Relaxed structures from a DFT study of these cases:
- Mo(CO)6 adsorbed on a full inhibitor layer of acetic acid (bound by AcOH → C2H3O2* + ½ H2; 7.4 per nm²) on bare W(110)
- the reaction [C2H3O2]* + Mo(CO)6 → [C2H3O2]Mo(CO)5* + CO at a full inhibitor layer of acetic acid (bound by AcOH → C2H3O2* + ½ H2; 7.4 per nm²) on bare W(110)
- the reaction Mo(CO)6 → Mo(CO)5* + CO* at a full inhibitor layer of acetic acid (bound by AcOH → C2H3O2* + ½ H2; 7.4 per nm²) on bare W(110)
- Mo(CO)6 adsorbed on a full inhibitor layer of acetic acid (bound by AcOH → C2H3O2* + ½ H2; 7.4 per nm²), less one molecule per cell, on bare W(110)
- the reaction [C2H3O2]* + Mo(CO)6 → [C2H3O2]Mo(CO)5* + CO at a full inhibitor layer of acetic acid (bound by AcOH → C2H3O2* + ½ H2; 7.4 per nm²), less one molecule per cell, on bare W(110)

They can include metastable forms and reference structures, such as a clean host or a free molecule. Learned potentials proposed many of the starting structures, and made any amorphous part.

A slab (C26H30MoO26W84), relaxed in r2SCAN+rVV10 with the first 42 atoms held:
167
Lattice="12.9382 0 0 -5.9863 11.47 0 0 0 30" pbc="T T F"
W 3.862 0.273 6
W 11.586 0.819 6
W 6.373 1.365 6
W 1.159 1.912 6
W 8.883 2.458 6
W 3.669 3.004 6
W -1.545 3.55 6
W 6.179 4.096 6
W 0.965 4.643 6
W 8.69 5.189 6
W 3.476 5.735 6
W -1.738 6.281 6
W 5.986 6.827 6
W 0.772 7.374 6
W 8.497 7.92 6
W 3.283 8.466 6
W -1.931 9.012 6
W 5.793 9.558 6
W 0.579 10.104 6
W -4.635 10.651 6
W 3.09 11.197 6
W 0 0 8.235
W 7.724 0.546 8.235
W 2.51 1.092 8.235
W 10.235 1.639 8.235
W 5.021 2.185 8.235
W -0.193 2.731 8.235
W 7.531 3.277 8.235
W 2.317 3.823 8.235
W 10.042 4.37 8.235
W 4.828 4.916 8.235
W -0.386 5.462 8.235
W 7.338 6.008 8.235
W 2.124 6.554 8.235
W -3.09 7.101 8.235
W 4.635 7.647 8.235
W -0.579 8.193 8.235
W 7.145 8.739 8.235
W 1.931 9.285 8.235
W -3.283 9.832 8.235
W 4.441 10.378 8.235
W -0.772 10.924 8.235
W 3.858 0.273 10.469
W 11.592 0.817 10.47
W 6.375 1.365 10.485
W 1.156 1.919 10.472
W 8.888 2.457 10.467
W 3.67 3.005 10.459
W -1.552 3.548 10.467
W 6.18 4.088 10.467
W 0.966 4.638 10.467
W 8.683 5.19 10.462
W 3.478 5.735 10.467
W -1.736 6.283 10.463
W 5.974 6.812 10.451
W 0.771 7.37 10.478
W 8.495 7.922 10.457
W 3.279 8.464 10.463
W -1.928 9.014 10.453
W 5.799 9.561 10.463
W 0.578 10.109 10.465
W -4.619 10.671 10.454
W 3.093 11.194 10.458
W 7.153 8.749 12.534
W 12.931 0 12.68
W 7.736 0.534 12.685
W 2.529 1.079 12.68
W 10.219 1.647 12.677
W 5.012 2.198 12.687
W -0.18 2.724 12.681
W 7.512 3.295 12.674
W 2.316 3.837 12.687
W 10.035 4.36 12.673
W 4.812 4.936 12.68
W -0.414 5.467 12.666
W 7.345 6.013 12.659
W 2.116 6.55 12.671
W -3.109 7.113 12.655
W 4.676 7.653 12.664
W -0.591 8.191 12.68
W 1.957 9.268 12.663
W -3.293 9.83 12.685
W 4.449 10.366 12.683
W -0.756 10.9 12.665
O 7.299 3.223 14.744
O 2.107 3.707 14.749
O 4.885 5.225 14.749
O -0.472 5.681 14.736
O -3.295 7.012 14.733
O 1.968 9.033 14.731
O 4.626 10.501 14.75
O -0.55 10.963 14.728
O 7.501 0.336 14.769
O 2.512 0.819 14.757
O 10.243 1.898 14.751
O 5.234 2.382 14.766
O 0.045 2.855 14.76
O 9.994 4.115 14.754
O 7.533 6.307 14.758
O 2.138 6.81 14.761
O 4.791 7.456 14.767
O -0.662 7.903 14.76
O -3.298 10.065 14.757
O 6.725 11.256 14.773
C 8.574 6.731 15.342
C -0.653 6.778 15.342
C 2.098 7.936 15.343
C 0.502 11.308 15.343
C 6.251 2.852 15.353
C 10.107 3.004 15.351
C 1.087 3.269 15.353
C 4.88 6.336 15.354
C 5.659 10.896 15.36
C -3.37 11.178 15.357
C 6.254 2.976 16.844
C 10.103 3.002 16.846
C 1.103 3.256 16.848
C 5.004 6.304 16.845
C -0.872 6.712 16.82
C 8.517 6.966 16.821
C 2.224 7.997 16.832
C 0.511 11.095 16.824
C 5.636 10.888 16.856
C -3.341 11.163 16.851
H -1.666 5.991 17.02
H 0.15 10.086 17.022
H 6.58 3.979 17.114
H 5.991 5.922 17.1
H 7.621 7.541 17.059
H 3.041 8.676 17.081
H 12.212 0.245 17.25
H 2.788 0.697 17.245
H 9.847 2.014 17.225
H 0.651 2.336 17.219
H 11.103 3.265 17.199
H 2.122 3.356 17.216
H 9.401 3.747 17.22
H 0.512 4.098 17.217
H 2.405 7.011 17.248
H -3.541 7.506 17.155
H -1.145 7.689 17.213
H 6.079 9.953 17.215
H -2.546 10.501 17.192
H -4.289 10.761 17.221
H 4.611 10.943 17.215
H 1.509 11.233 17.235
H 5.795 0.311 17.301
H 6.98 2.278 17.265
H 5.266 2.78 17.255
H 4.266 5.618 17.264
H 0.032 6.354 17.315
H 4.885 7.297 17.272
H 1.314 8.412 17.265
H 8.447 6.013 17.352
O -1.425 9.243 19.318
O 3.054 10.247 19.359
O 1.65 5.826 19.515
C -0.518 8.973 19.964
C 2.339 9.608 19.983
C 1.445 6.797 20.085
Mo 1.076 8.503 21.163
C 0.7 10.191 22.278
C -0.18 7.423 22.383
C 2.664 8.046 22.389
O 0.49 11.13 22.893
O -0.879 6.823 23.058
O 3.549 7.793 23.065

A slab (C26H30MoO26W84), relaxed in r2SCAN+rVV10 with the first 42 atoms held:
167
Lattice="12.9382 0 0 -5.9863 11.47 0 0 0 30" pbc="T T F"
W 3.862 0.273 6
W 11.586 0.819 6
W 6.373 1.365 6
W 1.159 1.912 6
W 8.883 2.458 6
W 3.669 3.004 6
W -1.545 3.55 6
W 6.179 4.096 6
W 0.965 4.643 6
W 8.69 5.189 6
W 3.476 5.735 6
W -1.738 6.281 6
W 5.986 6.827 6
W 0.772 7.374 6
W 8.497 7.92 6
W 3.283 8.466 6
W -1.931 9.012 6
W 5.793 9.558 6
W 0.579 10.104 6
W -4.635 10.651 6
W 3.09 11.197 6
W 0 0 8.235
W 7.724 0.546 8.235
W 2.51 1.092 8.235
W 10.235 1.639 8.235
W 5.021 2.185 8.235
W -0.193 2.731 8.235
W 7.531 3.277 8.235
W 2.317 3.823 8.235
W 10.042 4.37 8.235
W 4.828 4.916 8.235
W -0.386 5.462 8.235
W 7.338 6.008 8.235
W 2.124 6.554 8.235
W -3.09 7.101 8.235
W 4.635 7.647 8.235
W -0.579 8.193 8.235
W 7.145 8.739 8.235
W 1.931 9.285 8.235
W -3.283 9.832 8.235
W 4.441 10.378 8.235
W -0.772 10.924 8.235
W 1.15 1.904 10.449
W 3.487 5.745 10.445
W 3.857 0.272 10.47
W 11.586 0.819 10.472
W 6.371 1.365 10.482
W 8.886 2.453 10.468
W 3.665 3.004 10.455
W -1.553 3.553 10.463
W 6.182 4.09 10.465
W 0.973 4.638 10.453
W 8.684 5.195 10.464
W -1.73 6.278 10.465
W 5.984 6.831 10.468
W 0.771 7.369 10.482
W 8.499 7.922 10.461
W 3.278 8.468 10.47
W -1.93 9.01 10.456
W 5.795 9.566 10.481
W 0.577 10.105 10.468
W -4.629 10.651 10.473
W 3.089 11.197 10.453
W 2.328 3.825 12.564
W -0.005 0.059 12.669
W 7.735 0.528 12.686
W 2.557 1.102 12.68
W 10.2 1.63 12.679
W 5.02 2.191 12.691
W -0.162 2.76 12.657
W 7.513 3.291 12.664
W 10.033 4.363 12.663
W 4.812 4.915 12.665
W -0.402 5.448 12.688
W 7.34 6.022 12.665
W 2.111 6.528 12.67
W -3.114 7.116 12.658
W 4.647 7.613 12.657
W -0.596 8.181 12.683
W 7.1 8.806 12.686
W 1.963 9.263 12.667
W -3.296 9.833 12.686
W 4.477 10.356 12.702
W -0.745 10.892 12.663
O -0.123 2.614 14.739
O 7.296 3.218 14.743
O 9.956 4.12 14.737
O 4.87 5.121 14.742
O -0.506 5.662 14.735
O -3.328 7.021 14.727
O 1.965 9.005 14.738
O -3.244 10.087 14.741
O -0.521 10.938 14.738
O 7.52 0.329 14.762
O -0.003 0.39 14.758
O 2.672 0.847 14.771
O 10.139 1.895 14.762
O 5.247 2.344 14.755
O 7.532 6.225 14.762
O 2.095 6.779 14.757
O 4.7 7.34 14.769
O -0.678 7.886 14.772
O 6.8 9.066 14.766
O 4.811 10.14 14.764
C -0.075 1.508 15.347
C 6.255 2.829 15.348
C 9.985 3.01 15.344
C 8.557 6.69 15.342
C -0.678 6.757 15.347
C 2.061 7.902 15.345
C 5.816 9.627 15.342
C -3.206 11.196 15.349
C 0.533 11.289 15.345
C 4.823 6.226 15.353
O 2.378 3.768 16.385
C -0.115 1.526 16.841
C 6.222 2.946 16.837
C 9.824 3.038 16.831
C 4.948 6.178 16.844
C -0.89 6.663 16.824
C 8.521 6.897 16.824
C 2.151 7.934 16.836
C 5.855 9.694 16.838
C -3.015 11.148 16.832
C 0.579 11.076 16.825
H -1.73 5.991 17.008
H 0.206 10.076 17.04
H 8.956 3.648 17.078
H 6.479 3.964 17.126
H 6.003 6.059 17.09
H 7.61 7.43 17.089
H -3.557 7.479 17.141
H 2.968 8.594 17.132
H -2.178 10.487 17.052
H 3.158 0.673 17.233
H 0.744 0.992 17.243
H 11.924 1.015 17.185
H 9.699 2.033 17.228
H -0.118 2.55 17.202
H 5.233 2.692 17.212
H 4.419 5.311 17.236
H 2.31 6.934 17.226
H 6.799 10.136 17.155
H 5.019 10.277 17.219
H 1.593 11.192 17.2
H 5.901 0.311 17.327
H 6.966 2.285 17.283
H 10.697 3.508 17.287
H 8.521 5.936 17.345
H -0.011 6.216 17.292
H 4.578 7.082 17.313
H -1.092 7.639 17.261
H 1.236 8.343 17.261
H 5.814 8.687 17.253
H -3.899 10.717 17.308
C 2.339 3.804 17.521
C 0.23 4.24 19.5
O -0.896 4.439 19.471
Mo 2.243 3.849 19.609
C 1.844 1.84 19.698
C 2.693 5.85 19.71
O 1.624 0.723 19.814
C 4.247 3.449 19.797
O 2.972 6.951 19.849
O 5.359 3.235 19.953
C 2.094 3.88 21.643
O 2.002 3.894 22.783

A slab (C26H30MoO26W84), relaxed in r2SCAN+rVV10 with the first 42 atoms held:
167
Lattice="12.9382 0 0 -5.9863 11.47 0 0 0 30" pbc="T T F"
W 3.862 0.273 6
W 11.586 0.819 6
W 6.373 1.365 6
W 1.159 1.912 6
W 8.883 2.458 6
W 3.669 3.004 6
W -1.545 3.55 6
W 6.179 4.096 6
W 0.965 4.643 6
W 8.69 5.189 6
W 3.476 5.735 6
W -1.738 6.281 6
W 5.986 6.827 6
W 0.772 7.374 6
W 8.497 7.92 6
W 3.283 8.466 6
W -1.931 9.012 6
W 5.793 9.558 6
W 0.579 10.104 6
W -4.635 10.651 6
W 3.09 11.197 6
W 0 0 8.235
W 7.724 0.546 8.235
W 2.51 1.092 8.235
W 10.235 1.639 8.235
W 5.021 2.185 8.235
W -0.193 2.731 8.235
W 7.531 3.277 8.235
W 2.317 3.823 8.235
W 10.042 4.37 8.235
W 4.828 4.916 8.235
W -0.386 5.462 8.235
W 7.338 6.008 8.235
W 2.124 6.554 8.235
W -3.09 7.101 8.235
W 4.635 7.647 8.235
W -0.579 8.193 8.235
W 7.145 8.739 8.235
W 1.931 9.285 8.235
W -3.283 9.832 8.235
W 4.441 10.378 8.235
W -0.772 10.924 8.235
W 5.97 6.813 10.45
W -1.937 9.003 10.448
W 3.867 0.271 10.479
W 11.595 0.814 10.468
W 6.384 1.38 10.472
W 1.163 1.914 10.477
W 8.888 2.453 10.469
W 3.673 3.004 10.461
W -1.55 3.547 10.464
W 6.178 4.089 10.468
W 0.968 4.637 10.467
W 8.684 5.19 10.461
W 3.475 5.735 10.467
W -1.736 6.283 10.464
W 0.769 7.369 10.48
W 8.494 7.923 10.462
W 3.272 8.469 10.463
W 5.799 9.561 10.463
W 0.576 10.115 10.466
W -4.617 10.668 10.46
W 3.089 11.198 10.461
W 7.153 8.749 12.542
W -0.755 10.911 12.579
W 7.728 0.525 12.731
W 2.535 1.074 12.693
W 10.233 1.652 12.667
W 5.016 2.192 12.697
W -0.172 2.721 12.68
W 7.509 3.292 12.668
W 2.319 3.84 12.692
W 10.038 4.361 12.67
W 4.807 4.94 12.679
W -0.415 5.46 12.663
W 7.343 6.016 12.656
W 2.109 6.55 12.673
W -3.111 7.114 12.664
W 4.669 7.658 12.658
W -0.597 8.193 12.681
W 1.943 9.281 12.672
W -3.292 9.827 12.698
W 4.449 10.366 12.674
W 6.938 11.464 12.689
O 10.271 1.907 14.722
O 7.292 3.261 14.728
O 2.108 3.705 14.748
O 9.983 4.114 14.743
O 4.878 5.242 14.739
O -0.471 5.661 14.724
O 7.522 6.295 14.743
O -3.307 6.995 14.738
O 1.98 9.037 14.714
O 4.594 10.512 14.725
O 7.737 0.418 14.772
O 2.46 0.82 14.771
O 5.228 2.425 14.76
O 0.051 2.849 14.752
O 2.131 6.816 14.767
O 4.783 7.469 14.753
O -0.669 7.876 14.756
O -3.292 10.075 14.782
O 6.682 11.279 14.784
H 5.213 0.04 14.898
C 6.236 2.925 15.346
C 10.085 3 15.338
C 4.869 6.352 15.349
C -0.66 6.749 15.342
C 8.562 6.703 15.346
C 2.094 7.945 15.344
C 1.089 3.26 15.354
C 5.598 10.947 15.358
C -3.449 11.182 15.382
H -0.239 9.91 15.518
C -0.248 10.985 15.717
C 7.138 0.037 15.832
H -0.803 11.167 16.638
C 9.969 2.939 16.822
C 6.205 3.106 16.821
C 1.108 3.238 16.846
C 4.967 6.325 16.838
C -0.885 6.679 16.814
C 8.489 6.906 16.825
C 2.192 8.054 16.826
C 5.483 11.036 16.845
O 7.706 0.124 16.95
C -3.557 11.176 16.872
H -1.613 5.893 17.018
H 7.656 7.576 17.049
H 9.313 2.107 17.083
H 6.838 3.947 17.1
H 5.912 5.865 17.123
H 3.068 8.66 17.06
H -4.617 11.148 17.137
H 4.441 11.214 17.109
H 12.104 0.358 17.236
H 0.542 2.386 17.22
H 2.132 3.202 17.211
H 5.185 3.249 17.169
H 9.584 3.873 17.226
H 0.632 4.149 17.218
H 4.169 5.7 17.244
H -3.528 7.336 17.203
H -1.233 7.631 17.2
H 1.328 8.602 17.205
H 2.858 0.614 17.293
H 6.619 2.216 17.3
H 10.951 2.74 17.257
H 8.285 5.962 17.333
H 0.041 6.41 17.324
H 2.265 7.083 17.307
H 4.91 7.324 17.26
H 5.795 10.088 17.296
H -3.076 10.293 17.289
C 0.003 9.763 19.087
Mo 1.234 11.376 19.147
C 5.502 0.997 19.163
O -0.746 8.9 19.222
O 4.505 1.555 19.289
C 2.885 10.178 19.367
C 8.332 1.579 19.564
O 3.775 9.49 19.591
C 6.68 4.848 19.771
O 8.911 2.497 19.937
O 6.139 4.211 20.524
C 1.006 11.24 21.09
O 0.861 11.161 22.231

A slab (C25H30MoO25W84), relaxed in r2SCAN+rVV10 with the first 42 atoms held:
165
Lattice="12.9382 0 0 -5.9863 11.47 0 0 0 30" pbc="T T F"
W 3.862 0.273 6
W 11.586 0.819 6
W 6.373 1.365 6
W 1.159 1.912 6
W 8.883 2.458 6
W 3.669 3.004 6
W -1.545 3.55 6
W 6.179 4.096 6
W 0.965 4.643 6
W 8.69 5.189 6
W 3.476 5.735 6
W -1.738 6.281 6
W 5.986 6.827 6
W 0.772 7.374 6
W 8.497 7.92 6
W 3.283 8.466 6
W -1.931 9.012 6
W 5.793 9.558 6
W 0.579 10.104 6
W -4.635 10.651 6
W 3.09 11.197 6
W 0 0 8.235
W 7.724 0.546 8.235
W 2.51 1.092 8.235
W 10.235 1.639 8.235
W 5.021 2.185 8.235
W -0.193 2.731 8.235
W 7.531 3.277 8.235
W 2.317 3.823 8.235
W 10.042 4.37 8.235
W 4.828 4.916 8.235
W -0.386 5.462 8.235
W 7.338 6.008 8.235
W 2.124 6.554 8.235
W -3.09 7.101 8.235
W 4.635 7.647 8.235
W -0.579 8.193 8.235
W 7.145 8.739 8.235
W 1.931 9.285 8.235
W -3.283 9.832 8.235
W 4.441 10.378 8.235
W -0.772 10.924 8.235
W 5.97 6.813 10.45
W -1.937 9.003 10.447
W 3.867 0.271 10.479
W 11.595 0.814 10.468
W 6.384 1.38 10.472
W 1.164 1.914 10.477
W 8.887 2.453 10.469
W 3.672 3.005 10.461
W -1.55 3.547 10.464
W 6.178 4.089 10.469
W 0.968 4.637 10.467
W 8.683 5.19 10.461
W 3.475 5.735 10.468
W -1.736 6.283 10.464
W 0.769 7.369 10.48
W 8.494 7.923 10.461
W 3.272 8.469 10.463
W 5.799 9.561 10.462
W 0.576 10.115 10.466
W -4.617 10.668 10.46
W 3.089 11.198 10.461
W 7.153 8.748 12.542
W -0.755 10.911 12.579
W 7.728 0.525 12.731
W 2.535 1.074 12.693
W 10.232 1.651 12.666
W 5.016 2.193 12.698
W -0.173 2.721 12.679
W 7.509 3.293 12.671
W 2.319 3.84 12.693
W 10.038 4.361 12.671
W 4.807 4.94 12.679
W -0.415 5.46 12.663
W 7.343 6.016 12.656
W 2.11 6.551 12.674
W -3.111 7.113 12.663
W 4.669 7.658 12.658
W -0.597 8.193 12.68
W 1.943 9.281 12.672
W -3.291 9.826 12.697
W 4.45 10.366 12.673
W 6.938 11.464 12.688
O 10.274 1.904 14.72
O 0.047 2.852 14.749
O 7.289 3.264 14.734
O 9.986 4.111 14.744
O 4.879 5.242 14.739
O -0.47 5.662 14.724
O 7.524 6.298 14.744
O -3.304 6.995 14.737
O 1.982 9.039 14.714
O 4.595 10.511 14.725
O 7.736 0.418 14.771
O 2.459 0.818 14.772
O 5.227 2.425 14.76
O 2.104 3.707 14.75
O 2.133 6.819 14.769
O 4.785 7.469 14.753
O -0.668 7.877 14.755
O -3.293 10.072 14.78
O 6.683 11.28 14.782
H 5.21 0.041 14.889
C 6.233 2.926 15.349
C 10.093 2.997 15.338
C 4.871 6.353 15.349
C 8.565 6.703 15.345
C -0.657 6.751 15.341
C 2.097 7.948 15.345
C 1.083 3.266 15.354
C 5.599 10.947 15.357
C -3.451 11.178 15.381
H -0.245 9.91 15.512
C -0.253 10.985 15.709
C 7.133 0.035 15.829
H -0.81 11.168 16.628
C 9.992 2.934 16.823
C 6.194 3.095 16.826
C 1.087 3.244 16.846
C 4.97 6.325 16.839
C -0.878 6.682 16.814
C 8.498 6.901 16.826
C 2.197 8.06 16.827
C 5.483 11.037 16.843
O 7.697 0.12 16.948
C -3.564 11.166 16.871
H -1.615 5.904 17.02
H 9.328 2.11 17.091
H 6.852 3.908 17.126
H 5.904 5.844 17.122
H 7.643 7.538 17.062
H 3.075 8.663 17.061
H -4.62 11.061 17.132
H 4.443 11.231 17.105
H 12.116 0.35 17.236
H 0.661 2.307 17.205
H 10.977 2.72 17.244
H 5.175 3.267 17.164
H 2.098 3.367 17.229
H 9.625 3.871 17.234
H 0.458 4.058 17.215
H 4.159 5.718 17.245
H -3.53 7.36 17.197
H -1.214 7.637 17.204
H 1.335 8.612 17.204
H 2.789 0.629 17.294
H 6.569 2.184 17.299
H 8.339 5.944 17.328
H 0.047 6.4 17.321
H 2.266 7.09 17.31
H 4.931 7.326 17.258
H 5.779 10.085 17.294
H -3.026 10.316 17.288
C 5.442 0.937 19.14
C 0.05 9.721 19.111
Mo 1.212 11.383 19.145
O 4.431 1.472 19.255
O -0.669 8.835 19.263
C 2.912 10.253 19.376
C 8.206 1.66 19.535
O 3.826 9.598 19.599
O 8.699 2.634 19.885
C 0.983 11.268 21.089
O 0.842 11.192 22.23

A slab (C26H30MoO26W84), relaxed in r2SCAN+rVV10 with the first 42 atoms held:
167
Lattice="12.9382 0 0 -5.9863 11.47 0 0 0 30" pbc="T T F"
W 3.862 0.273 6
W 11.586 0.819 6
W 6.373 1.365 6
W 1.159 1.912 6
W 8.883 2.458 6
W 3.669 3.004 6
W -1.545 3.55 6
W 6.179 4.096 6
W 0.965 4.643 6
W 8.69 5.189 6
W 3.476 5.735 6
W -1.738 6.281 6
W 5.986 6.827 6
W 0.772 7.374 6
W 8.497 7.92 6
W 3.283 8.466 6
W -1.931 9.012 6
W 5.793 9.558 6
W 0.579 10.104 6
W -4.635 10.651 6
W 3.09 11.197 6
W 0 0 8.235
W 7.724 0.546 8.235
W 2.51 1.092 8.235
W 10.235 1.639 8.235
W 5.021 2.185 8.235
W -0.193 2.731 8.235
W 7.531 3.277 8.235
W 2.317 3.823 8.235
W 10.042 4.37 8.235
W 4.828 4.916 8.235
W -0.386 5.462 8.235
W 7.338 6.008 8.235
W 2.124 6.554 8.235
W -3.09 7.101 8.235
W 4.635 7.647 8.235
W -0.579 8.193 8.235
W 7.145 8.739 8.235
W 1.931 9.285 8.235
W -3.283 9.832 8.235
W 4.441 10.378 8.235
W -0.772 10.924 8.235
W 3.861 0.274 10.472
W 11.587 0.812 10.466
W 6.372 1.369 10.488
W 1.158 1.914 10.467
W 8.882 2.458 10.464
W 3.675 3.012 10.479
W -1.558 3.551 10.458
W 6.169 4.094 10.49
W 0.969 4.638 10.47
W 8.673 5.194 10.466
W 3.47 5.712 10.465
W -1.733 6.285 10.46
W 5.968 6.808 10.456
W 0.775 7.366 10.477
W 8.495 7.925 10.458
W 3.284 8.458 10.462
W -1.926 9.015 10.45
W 5.81 9.575 10.454
W 0.581 10.107 10.463
W -4.617 10.67 10.454
W 3.094 11.195 10.455
W 4.661 7.653 12.544
W 7.146 8.752 12.544
W -0.214 2.72 12.636
W -3.09 7.12 12.647
W 7.735 0.533 12.683
W 2.53 1.071 12.679
W 10.201 1.644 12.673
W 5.021 2.197 12.705
W 7.517 3.293 12.678
W 2.299 3.834 12.701
W 10.034 4.364 12.66
W -0.397 5.471 12.669
W 7.34 6.023 12.691
W 2.144 6.54 12.682
W -0.574 8.187 12.683
W 1.967 9.264 12.65
W -3.293 9.827 12.684
W 4.454 10.37 12.69
W -0.748 10.894 12.663
W 6.939 11.464 12.684
W 4.814 4.959 12.788
O 10.198 1.903 14.74
O -0.124 2.786 14.704
O 7.346 3.172 14.739
O 1.941 3.581 14.723
O 10.011 4.124 14.728
O -0.399 5.695 14.743
O 7.614 6.301 14.736
O -3.217 7.005 14.7
O 2.052 9.069 14.719
O -0.534 10.926 14.726
O 7.512 0.303 14.759
O 2.531 0.805 14.757
O 5.288 2.32 14.785
O 4.973 5.25 14.843
O 2.359 6.867 14.765
O -0.591 7.914 14.751
O -3.282 10.054 14.754
O 4.629 10.512 14.757
O 6.717 11.287 14.768
C 10.099 3.016 15.338
C 0.918 3.145 15.324
C 8.66 6.701 15.324
C -0.546 6.8 15.35
C 2.345 8.004 15.333
C 0.531 11.241 15.338
C 6.337 2.734 15.368
C 5.656 10.928 15.367
C -3.336 11.165 15.359
C 4.805 5.273 16.114
H 3.638 3.502 16.192
H 2.758 4.999 16.359
C 3.669 4.482 16.659
C 0.904 3.039 16.816
C 10.082 3.045 16.829
C -0.658 6.763 16.839
C 8.651 6.862 16.8
H 3.786 7.697 16.848
C 2.769 8.09 16.761
C 0.591 10.93 16.798
C 6.425 2.706 16.857
O 5.531 5.943 16.897
H 0.457 9.853 16.912
C 5.641 10.922 16.858
C -3.273 11.161 16.851
H 7.271 2.083 17.149
H 0.064 2.423 17.127
H -1.466 6.085 17.116
H -3.788 7.793 17.071
H 2.748 9.119 17.107
H 3.185 0.604 17.213
H 10.089 2.04 17.244
H 1.836 2.615 17.181
H 9.196 3.58 17.17
H 10.952 3.599 17.189
H 6.622 3.714 17.226
H 7.628 6.836 17.159
H -0.855 7.753 17.243
H 6.086 9.988 17.21
H -2.726 10.287 17.2
H 4.619 10.976 17.228
H 1.542 11.233 17.23
H 12.223 0.273 17.254
H 5.512 2.324 17.304
H 0.795 4.032 17.258
H 9.209 6.04 17.253
H 0.261 6.363 17.274
H -4.288 11.118 17.255
H -0.231 11.417 17.325
H 2.133 7.473 17.393
H 3.713 4.413 17.741
Mo 5.628 5.951 19.232
C 6.325 7.876 19.192
C 7.541 5.26 19.311
O 6.769 8.926 19.328
O 8.595 4.845 19.505
C 3.689 6.542 19.508
C 5.054 4.034 19.603
C 8.173 1.479 19.766
O 2.618 6.818 19.816
O 4.763 2.972 19.931
O 7.739 1.975 20.677
C 5.781 6.103 21.176
O 5.868 6.203 22.321

A slab (C25H30MoO25W84), relaxed in r2SCAN+rVV10 with the first 42 atoms held:
165
Lattice="12.9382 0 0 -5.9863 11.47 0 0 0 30" pbc="T T F"
W 3.862 0.273 6
W 11.586 0.819 6
W 6.373 1.365 6
W 1.159 1.912 6
W 8.883 2.458 6
W 3.669 3.004 6
W -1.545 3.55 6
W 6.179 4.096 6
W 0.965 4.643 6
W 8.69 5.189 6
W 3.476 5.735 6
W -1.738 6.281 6
W 5.986 6.827 6
W 0.772 7.374 6
W 8.497 7.92 6
W 3.283 8.466 6
W -1.931 9.012 6
W 5.793 9.558 6
W 0.579 10.104 6
W -4.635 10.651 6
W 3.09 11.197 6
W 0 0 8.235
W 7.724 0.546 8.235
W 2.51 1.092 8.235
W 10.235 1.639 8.235
W 5.021 2.185 8.235
W -0.193 2.731 8.235
W 7.531 3.277 8.235
W 2.317 3.823 8.235
W 10.042 4.37 8.235
W 4.828 4.916 8.235
W -0.386 5.462 8.235
W 7.338 6.008 8.235
W 2.124 6.554 8.235
W -3.09 7.101 8.235
W 4.635 7.647 8.235
W -0.579 8.193 8.235
W 7.145 8.739 8.235
W 1.931 9.285 8.235
W -3.283 9.832 8.235
W 4.441 10.378 8.235
W -0.772 10.924 8.235
W -1.927 9.015 10.449
W 3.861 0.274 10.472
W 11.587 0.812 10.465
W 6.372 1.37 10.488
W 1.158 1.914 10.467
W 8.882 2.458 10.463
W 3.675 3.012 10.48
W -1.558 3.551 10.458
W 6.169 4.095 10.491
W 0.969 4.638 10.469
W 8.673 5.194 10.467
W 3.47 5.712 10.465
W -1.733 6.285 10.461
W 5.967 6.808 10.456
W 0.774 7.366 10.477
W 8.494 7.925 10.458
W 3.283 8.459 10.462
W 5.81 9.575 10.454
W 0.582 10.108 10.463
W -4.618 10.669 10.453
W 3.094 11.195 10.455
W 4.661 7.654 12.544
W 7.146 8.75 12.544
W -0.213 2.72 12.636
W -3.089 7.12 12.646
W 7.735 0.535 12.684
W 2.53 1.068 12.679
W 10.202 1.642 12.672
W 5.02 2.2 12.706
W 7.516 3.292 12.68
W 2.301 3.832 12.7
W 10.035 4.361 12.66
W -0.397 5.471 12.67
W 7.341 6.022 12.694
W 2.141 6.541 12.678
W -0.575 8.188 12.681
W 1.965 9.267 12.653
W -3.293 9.825 12.683
W 4.454 10.37 12.69
W -0.749 10.897 12.66
W 6.94 11.463 12.683
W 4.812 4.963 12.79
O 10.204 1.897 14.737
O -0.117 2.784 14.704
O 7.339 3.176 14.742
O 1.958 3.552 14.723
O 10.016 4.117 14.73
O -0.396 5.7 14.746
O 7.632 6.265 14.738
O -3.208 6.992 14.698
O -0.592 7.919 14.748
O 2.041 9.075 14.729
O -0.541 10.939 14.722
O 7.507 0.313 14.76
O 2.53 0.797 14.757
O 5.275 2.34 14.789
O 4.965 5.271 14.847
O 2.345 6.872 14.751
O -3.279 10.046 14.751
O 4.633 10.504 14.757
O 6.722 11.28 14.769
C 10.112 3.009 15.337
C 0.929 3.13 15.324
C 8.684 6.651 15.325
C -0.539 6.807 15.35
C 2.327 8.003 15.332
C 0.521 11.259 15.337
C 6.322 2.759 15.371
C 5.664 10.911 15.367
C -3.337 11.156 15.358
C 4.773 5.355 16.114
H 2.711 5.046 16.193
H 3.639 3.583 16.352
C 3.597 4.625 16.662
C 0.913 3.029 16.816
C 10.109 3.032 16.829
C 8.701 6.736 16.806
C -0.622 6.781 16.842
C 2.77 8.066 16.753
H 3.866 8.08 16.755
C 0.564 10.969 16.802
C 6.395 2.769 16.862
O 5.515 6.018 16.884
H 0.347 9.908 16.933
C 5.658 10.878 16.858
C -3.277 11.149 16.85
H 0.078 2.409 17.128
H -1.366 6.046 17.149
H -3.733 7.65 17.121
H 3.181 0.591 17.215
H 10.191 2.027 17.237
H 7.232 2.15 17.186
H 1.848 2.616 17.187
H 9.189 3.499 17.181
H 10.939 3.645 17.185
H 6.593 3.787 17.201
H 9.263 5.888 17.204
H 7.684 6.693 17.179
H -0.886 7.76 17.234
H 2.412 8.963 17.249
H 6.13 9.949 17.19
H -2.735 10.273 17.199
H 4.637 10.898 17.233
H 1.537 11.21 17.223
H 5.769 0.053 17.322
H 12.222 0.235 17.267
H 5.474 2.407 17.311
H 0.793 4.025 17.251
H 0.337 6.469 17.261
H 2.463 7.177 17.296
H -4.294 11.107 17.251
H 3.536 4.718 17.741
C 6.543 7.889 19.138
Mo 5.648 6.053 19.221
O 7.096 8.891 19.235
C 7.48 5.169 19.29
O 8.49 4.656 19.486
C 4.887 4.196 19.582
C 3.811 6.884 19.57
O 4.506 3.159 19.895
O 2.814 7.317 19.939
C 5.855 6.195 21.161
O 5.976 6.284 22.304
